Relaxed structures from a DFT study of an O vacancy near the interface of Al2O3 on 4H-SiC(0001)

They can include metastable forms and reference structures, such as a clean host or a free molecule. Learned potentials proposed many of the starting structures, and made any amorphous part.

A periodic cell (Al100C150H8O161Si150, charge +2), relaxed in HSE06:
569
Lattice="10.6706 11.0892 0 -11.5242 11.0892 0 0.2194 0.2714 24.2736" pbc="T T T"
C -3.358 11.876 0.126
C 7.74 11.876 0.13
C -0.785 3.072 0.229
C -3.795 3.734 0.221
C -4.621 6.645 0.23
C 0.427 8.196 0.21
C -2.429 8.901 0.249
C -5.521 9.618 0.184
C 5.577 9.616 0.188
C -1.209 14.162 0.227
C -4.22 14.825 0.215
C -7.251 15.518 0.181
C 3.846 15.516 0.183
C -5.05 17.734 0.231
C 0.002 19.285 0.219
C 0.046 0.081 0.293
C -7.678 7.505 0.277
C 3.419 7.505 0.279
C -8.52 10.469 0.276
C 2.578 10.468 0.276
C -0.381 11.168 0.288
C -6.36 12.597 0.32
C 4.739 12.595 0.323
C -2.852 19.991 0.254
C 2.205 2.327 0.374
C 1.279 5.224 0.367
C -1.646 5.966 0.43
C 1.778 13.415 0.374
C 0.855 16.314 0.372
C -2.073 17.057 0.433
Si -2.502 2.51 0.799
Si -6.367 6.179 0.769
Si 4.73 6.181 0.772
Si -4.211 8.39 0.791
Si 6.886 8.39 0.795
Si -5.049 11.344 0.805
Si 6.049 11.342 0.811
Si -2.926 13.601 0.792
Si -5.925 14.35 0.846
Si 0.449 1.831 0.885
Si -3.375 5.436 0.906
Si 1.695 7.003 0.868
Si -7.186 9.199 0.903
Si 3.912 9.198 0.907
Si -10.232 9.89 0.888
Si 0.866 9.888 0.883
Si -2.105 10.669 0.854
Si 8.991 10.671 0.859
Si 0.024 12.918 0.881
Si 5.171 14.347 0.851
Si -3.802 16.528 0.905
Si 1.27 18.092 0.872
Si 2.627 4.045 1.003
Si -1.192 7.688 0.987
Si 3.055 12.15 0.987
Si -8.043 12.151 0.987
Si 2.201 15.133 1.006
Si -1.619 18.778 0.995
Si -0.399 4.728 1.06
Si -0.825 15.82 1.058
C -2.502 2.511 2.729
C -6.365 6.215 2.707
C 4.732 6.215 2.71
C -4.193 8.429 2.712
C 6.903 8.428 2.717
C -5.058 11.378 2.726
C 6.038 11.375 2.73
C -2.927 13.603 2.726
C 0.488 1.795 2.781
C -3.368 5.459 2.791
C 1.748 6.956 2.775
C -1.217 7.695 2.841
C -7.21 9.196 2.779
C 3.888 9.194 2.781
C -10.187 9.916 2.779
C 0.914 9.914 2.774
C -2.077 10.657 2.753
C 9.018 10.657 2.757
C -8.055 12.138 2.832
C 3.044 12.137 2.83
C 0.063 12.883 2.776
C 5.172 14.349 2.756
C -5.924 14.35 2.754
C -3.796 16.552 2.792
C 1.322 18.047 2.777
C -1.646 18.786 2.848
C 2.614 4.016 2.851
C -0.382 4.73 2.889
C 2.189 15.106 2.851
C -0.807 15.823 2.888
Si -1.232 1.292 3.393
Si -2.103 4.223 3.432
Si -5.082 4.987 3.388
Si 3.046 5.75 3.416
Si -2.937 7.191 3.398
Si -5.913 7.937 3.351
Si 5.184 7.937 3.36
Si -8.913 8.682 3.407
Si 2.186 8.679 3.408
Si -0.796 9.428 3.407
Si -3.782 10.152 3.367
Si 7.313 10.151 3.378
Si -6.755 10.902 3.408
Si 4.342 10.899 3.414
Si -9.772 11.638 3.416
Si 1.329 11.636 3.413
Si -1.654 12.384 3.383
Si -4.633 13.11 3.359
Si 6.462 13.107 3.366
Si -7.614 13.871 3.433
Si 3.485 13.868 3.435
Si -2.528 15.318 3.426
Si -5.508 16.078 3.388
Si 2.619 16.84 3.416
Si -3.367 18.284 3.407
Si -1.228 20.521 3.417
Si 0.909 3.501 3.463
Si 0.061 6.467 3.458
Si 0.484 14.591 3.457
Si -0.365 17.561 3.461
C -1.226 1.292 5.294
C 0.919 3.499 5.34
C -2.086 4.234 5.318
C -5.075 4.99 5.29
C 3.05 5.732 5.311
C 0.065 6.459 5.334
C -2.93 7.197 5.29
C -5.915 7.94 5.263
C 5.18 7.935 5.275
C -8.906 8.682 5.301
C 2.194 8.674 5.302
C -0.788 9.426 5.293
C -3.78 10.154 5.274
C 7.312 10.152 5.28
C -6.764 10.9 5.301
C 4.329 10.895 5.301
C -9.763 11.636 5.306
C 1.339 11.634 5.302
C -1.646 12.384 5.284
C -4.636 13.115 5.276
C 6.457 13.11 5.276
C -7.617 13.859 5.319
C 3.479 13.858 5.317
C 0.492 14.593 5.332
C -2.509 15.335 5.311
C -5.499 16.078 5.29
C 2.623 16.827 5.312
C -0.36 17.56 5.338
C -3.362 18.292 5.3
C -1.223 20.521 5.304
Si 0.479 1.774 5.933
Si 2.628 4.007 5.94
Si -0.373 4.732 5.942
Si -3.363 5.475 5.916
Si -6.342 6.225 5.925
Si 4.754 6.219 5.931
Si 1.77 6.954 5.943
Si -1.221 7.698 5.914
Si -4.208 8.425 5.891
Si 6.881 8.432 5.917
Si -7.196 9.167 5.903
Si 3.903 9.167 5.919
Si 0.92 9.907 5.921
Si -2.067 10.653 5.887
Si 9.014 10.656 5.916
Si -5.056 11.389 5.89
Si 6.035 11.384 5.91
Si -8.055 12.13 5.912
Si 3.049 12.128 5.921
Si 0.065 12.866 5.923
Si -2.93 13.615 5.9
Si 8.155 13.601 5.923
Si -5.908 14.358 5.911
Si 5.19 14.351 5.917
Si 2.202 15.095 5.933
Si -0.793 15.832 5.934
Si -3.789 16.571 5.919
Si 1.348 18.052 5.946
Si -1.653 18.794 5.924
Si 0.483 20.999 5.925
C 0.484 1.769 7.818
C 2.633 3.999 7.832
C -0.368 4.729 7.825
C -3.348 5.482 7.799
C 4.759 6.209 7.83
C 1.772 6.942 7.828
C -1.215 7.701 7.793
C -4.2 8.421 7.78
C 6.878 8.43 7.806
C -7.198 9.172 7.803
C 3.898 9.165 7.816
C 0.927 9.898 7.807
C -2.058 10.65 7.772
C 9.014 10.655 7.804
C -5.055 11.388 7.813
C 6.025 11.38 7.795
C -8.056 12.129 7.803
C 3.05 12.13 7.806
C 0.075 12.865 7.807
C -2.924 13.626 7.791
C 8.152 13.602 7.813
C -5.899 14.361 7.811
C 5.194 14.358 7.806
C 2.205 15.093 7.82
C -0.785 15.838 7.816
C -3.775 16.575 7.805
C 4.332 17.32 7.823
C 1.353 18.05 7.837
C -1.65 18.797 7.804
C 0.489 20.99 7.81
Si -3.309 11.895 8.348
Si -0.811 2.997 8.433
Si -1.644 5.982 8.434
Si -4.621 6.697 8.446
Si 0.491 8.172 8.443
Si -2.495 8.924 8.411
Si -5.485 9.619 8.379
Si -8.486 10.401 8.436
Si 2.626 10.409 8.447
Si -0.343 11.131 8.414
Si 7.717 11.873 8.432
Si -6.36 12.649 8.377
Si 4.761 12.627 8.421
Si -9.336 13.368 8.435
Si 1.786 13.367 8.441
Si -1.203 14.107 8.407
Si -4.195 14.873 8.448
Si 6.895 14.862 8.448
Si 3.914 15.587 8.44
Si -2.07 17.08 8.438
Si -2.942 20.018 8.434
Si -0.796 22.215 8.435
Si 1.341 5.218 8.461
Si 3.476 7.442 8.458
Si 5.602 9.657 8.452
Si -7.185 15.576 8.474
Si 0.928 16.323 8.45
Si -5.055 17.794 8.456
Si 3.055 18.548 8.476
Si 0.054 19.267 8.452
C -0.827 2.981 10.316
C -1.626 6.002 10.305
C -4.61 6.705 10.334
C 0.5 8.159 10.338
C -2.498 8.939 10.288
C 8.572 8.935 10.313
C -5.464 9.639 10.304
C -8.488 10.413 10.334
C -0.345 11.121 10.298
C -3.323 11.898 10.261
C 7.689 11.864 10.324
C -6.342 12.626 10.301
C 4.758 12.644 10.293
C -9.327 13.363 10.334
C -1.205 14.101 10.281
C 3.916 15.592 10.336
C -2.048 17.096 10.315
C -5.047 17.779 10.343
C 0.058 19.253 10.35
C -0.791 22.196 10.327
C 1.343 5.193 10.366
C 3.469 7.425 10.357
C 5.586 9.647 10.355
C 2.623 10.422 10.355
Si -5.041 11.378 10.412
C 1.79 13.376 10.356
C -4.177 14.883 10.367
C 6.903 14.89 10.364
C -7.169 15.535 10.403
C 0.939 16.318 10.352
C 3.062 18.583 10.403
Si -2.903 13.63 10.835
Si 0.471 1.757 10.891
Si -0.399 4.721 10.935
Si -1.218 7.718 10.949
Si 0.925 9.878 10.943
Si -2.056 10.643 10.872
Si 8.991 10.655 10.896
Si -8.066 12.129 10.907
Si 0.069 12.857 10.88
Si 8.12 13.583 10.888
Si 5.203 14.359 10.914
Si 2.217 15.103 10.944
Si -0.79 15.841 10.915
Si 2.623 3.98 10.972
Si -3.291 5.536 11.02
Si 4.778 6.206 10.965
Si 1.764 6.91 10.965
Si -4.175 8.41 10.97
Si 6.87 8.418 10.984
Si -7.173 9.247 10.99
Si 3.882 9.154 10.954
Si 5.974 11.374 10.974
Si 3.077 12.156 10.959
Si -5.846 14.32 11.001
Si -3.713 16.638 11.029
Si 4.358 17.321 10.956
Si 1.343 18.033 10.972
Si -1.669 18.823 10.967
Si 0.482 20.957 10.966
H 0.498 1.726 12.369
H 0.043 12.813 12.359
H 4.347 17.281 12.447
O -0.523 4.677 12.517
H 4.749 6.195 12.458
O 9.044 10.746 12.534
O -2.034 10.752 12.501
O -2.935 13.527 12.493
O 7.961 13.504 12.544
O -0.838 15.791 12.505
O 1.832 6.866 12.63
O -1.348 7.909 12.6
O -4.16 8.301 12.566
O 6.883 8.277 12.581
O 3.739 9.239 12.607
O -7.092 9.563 12.587
O 0.881 9.684 12.588
O 5.728 11.402 12.598
O -8 12.214 12.564
O 3.209 12.252 12.638
O -5.713 14.06 12.633
O 5.181 14.293 12.586
O 2.356 15.119 12.631
O 1.369 17.972 12.642
O -1.807 19.02 12.625
O 0.462 20.737 12.617
O 2.661 3.954 12.662
O -3.064 5.692 12.659
O -3.482 16.799 12.661
Al 4.235 10.814 13.468
Al 3.603 14.009 13.548
Al -1.806 4.207 13.627
Al -2.978 7.443 13.552
Al -4.331 13.675 13.649
Al -3.442 18.544 13.554
Al 2.02 8.487 13.664
Al -0.929 9.442 13.673
Al -7.201 10.944 13.712
Al -1.924 12.173 13.673
Al 9.059 12.19 13.709
Al -2.004 15.323 13.693
Al -1.479 20.575 13.704
Al 6.453 13.487 13.767
Al -8.121 13.725 13.815
Al 1.317 19.473 13.778
Al 2.497 5.404 13.942
Al 2.106 16.484 13.955
O -0.877 2.677 14.116
O -1.186 13.749 14.164
O -0.637 11.14 14.38
O 10.413 11.171 14.398
O -3.688 12.125 14.411
O -3.398 3.82 14.57
O -2.399 8.921 14.599
O 8.599 8.962 14.619
O -8.539 10.128 14.636
O 2.716 10.127 14.591
O 7.49 12.147 14.605
O -6.94 12.616 14.629
O 4.713 13.083 14.646
O -3.634 14.95 14.598
O 2.861 7.049 14.731
O -9.604 12.885 14.685
O 3.498 15.5 14.736
O 3.786 4.235 14.785
O 0.476 8.811 14.773
O 2.332 18.17 14.762
O -0.118 19.839 14.831
Al 1.074 11.017 14.873
Al -10.112 11.099 14.895
O 1.59 12.732 14.9
Al 0.558 2.883 15.039
O 1.181 4.585 14.964
O -1.376 5.283 15.041
O 0.836 15.62 14.998
O -5.979 10.357 15.103
O 5.124 10.5 15.147
Al 0.292 13.866 15.101
O -1.695 16.444 15.059
O -3.504 6.85 15.225
O -3.91 17.939 15.231
Al -3.192 5.165 15.731
Al -4.472 11.178 15.679
Al -3.5 16.308 15.736
Al 6.665 11.203 15.788
Al 0.077 5.534 16.002
Al -0.257 16.576 16.041
Al -7.283 9.56 16.107
Al 3.805 9.628 16.075
Al -2.967 8.407 16.207
Al 4.3 12.471 16.241
Al -3.421 19.504 16.234
Al -6.84 12.433 16.344
Al -7.136 15.467 16.436
Al 4 15.479 16.429
Al 2.814 7.171 16.487
Al 2.368 18.24 16.53
O -0.161 2.409 16.623
O 0.943 6.915 16.626
Al 0.353 8.643 16.61
O 0.556 10.675 16.621
O -10.526 10.772 16.629
O -0.581 13.482 16.657
O -5.338 15.45 16.715
O 0.522 17.986 16.694
Al -0.108 19.694 16.666
O 4.506 8.01 16.821
O -8.834 8.885 16.845
O 2.292 8.893 16.845
O -3.757 10.059 16.841
O -5.133 12.531 16.757
O 5.79 15.479 16.77
O -6.617 7.97 16.856
O 7.334 10.033 16.91
O 5.958 12.49 16.902
O 3.447 11.133 17.027
O -1.418 8.475 17.146
O -7.612 11.053 17.074
O 3.606 13.863 17.141
O -7.502 13.849 17.186
O -1.871 19.551 17.176
O -2.225 5.086 17.309
O 3.219 5.538 17.272
O -2.62 16.193 17.321
O 2.8 16.609 17.28
O 0.313 4.724 17.649
Al -0.211 12.03 17.575
Al 0.218 1.02 17.652
O -3.829 7.468 17.702
Al 6.404 14.045 17.716
Al -4.688 14.058 17.672
O -0.077 15.779 17.673
O -4.264 18.542 17.707
Al -1.084 3.587 17.758
Al -1.492 14.661 17.782
Al -9.204 10.448 17.869
Al 1.902 10.446 17.86
O -3.011 13.734 18.074
O 8.092 13.739 18.128
Al -5.488 7.775 18.223
Al 5.598 7.781 18.208
Al 1.849 5.185 18.428
Al -2.481 6.497 18.36
O -9.662 12.202 18.402
O 1.397 12.184 18.384
Al -2.883 17.62 18.369
O -1.472 11.231 18.532
Al 1.454 16.24 18.456
O 0.562 9.072 18.621
Al -3.984 10.32 18.647
O 9.64 11.208 18.557
Al 2.837 13.19 18.584
O 0.126 20.176 18.609
Al 7.087 10.31 18.696
Al -8.257 13.231 18.658
O -5.568 9.49 18.864
O 5.512 9.48 18.89
Al -1.217 9.081 18.984
Al -1.657 20.217 19.01
O -0.424 2.546 19.176
O 2.351 3.58 19.233
O 1.942 14.629 19.225
O -0.915 13.706 19.254
O -5.37 14.56 19.345
O -1.299 7.249 19.419
O -8.43 9.991 19.363
O 2.676 9.995 19.352
Al 8.695 12.532 19.412
Al -2.397 12.55 19.398
O 5.714 14.555 19.372
O -1.712 18.365 19.444
O -5.753 6.464 19.528
O 5.34 6.462 19.518
O -4.176 11.914 19.506
O -6.923 12.273 19.482
O 4.157 12.273 19.49
O -2.932 9.314 19.598
O 8.151 9.304 19.627
O 6.927 11.9 19.552
O 1.67 6.444 19.692
Al -6.81 10.456 19.674
Al 4.284 10.464 19.689
O 1.254 17.524 19.696
O -2.984 5.52 19.758
Al 1.759 8.429 19.847
O -3.399 16.626 19.756
Al 1.328 19.51 19.849
Al -5.054 16.219 19.946
Al -4.638 5.121 19.959
Al 0.992 2.845 20.142
Al 0.567 13.921 20.134
Al -5.607 13.146 20.449
Al 5.464 13.146 20.472
O -7.739 8.126 20.616
O 3.357 8.129 20.619
Al -1.685 6.299 20.925
O -0.911 9.701 20.943
Al -2.104 17.392 20.933
O -1.341 20.814 20.941
Al -6.688 6.895 21.08
Al 4.409 6.894 21.069
O -10.016 12.467 21.061
O 1.075 12.453 21.057
O 0.631 4.189 21.192
O -1.927 12.238 21.198
O 9.179 12.272 21.206
O 0.242 15.27 21.201
Al 1.486 5.814 21.436
Al -2.599 9.194 21.402
Al 8.504 9.19 21.423
O -6.603 10.318 21.437
O 4.497 10.321 21.448
Al 1.071 16.899 21.444
O 1.349 9.097 21.531
Al -0.387 11.346 21.498
Al 10.711 11.361 21.508
O 0.918 20.179 21.531
O 3.405 5.471 21.61
O -7.117 13.647 21.598
O 3.981 13.642 21.616
O 2.985 16.558 21.614
O -0.093 6.845 21.737
O -2.835 7.409 21.705
O -0.509 17.931 21.747
O -3.253 18.493 21.727
O -4.664 5.15 21.79
O -4.325 13.429 21.781
O 6.762 13.43 21.796
O -5.083 16.235 21.78
O -5.383 7.877 21.863
O 5.717 7.874 21.859
O -1.875 4.705 22.019
Al -8.088 9.328 22.049
O -3.847 10.365 21.963
O 7.258 10.364 21.981
O -2.287 15.789 22.015
Al 3.011 9.328 22.056
Al -8.545 12.531 22.144
Al 2.544 12.529 22.141
Al -3.275 12.031 22.387
Al 7.818 12.038 22.391
Al -3.457 3.959 22.53
Al -0.021 8.522 22.539
Al -5.36 9.597 22.492
Al 5.74 9.593 22.497
Al -3.873 15.048 22.521
Al -4.221 6.788 22.575
Al -7.589 15.157 22.623
Al 3.506 15.152 22.629
Al -4.65 17.873 22.576
Al -0.438 19.601 22.555
Al -0.696 15.31 22.745
Al -0.285 4.228 22.75
O -8.345 10.96 23.05
O -7.579 8.05 23.139
O 3.525 8.052 23.142
O -1.747 9.143 23.123
O 2.749 10.961 23.051
O -0.056 11.427 23.148
O -2.16 20.234 23.129
O 2.61 2.817 23.194
O 1.213 5.26 23.228
O -11.146 11.437 23.154
O 2.176 13.904 23.194
O 0.794 16.351 23.234
H -6.166 12.865 23.5
H 4.934 12.863 23.503
H -1.375 6.285 23.616
H -1.803 17.376 23.618
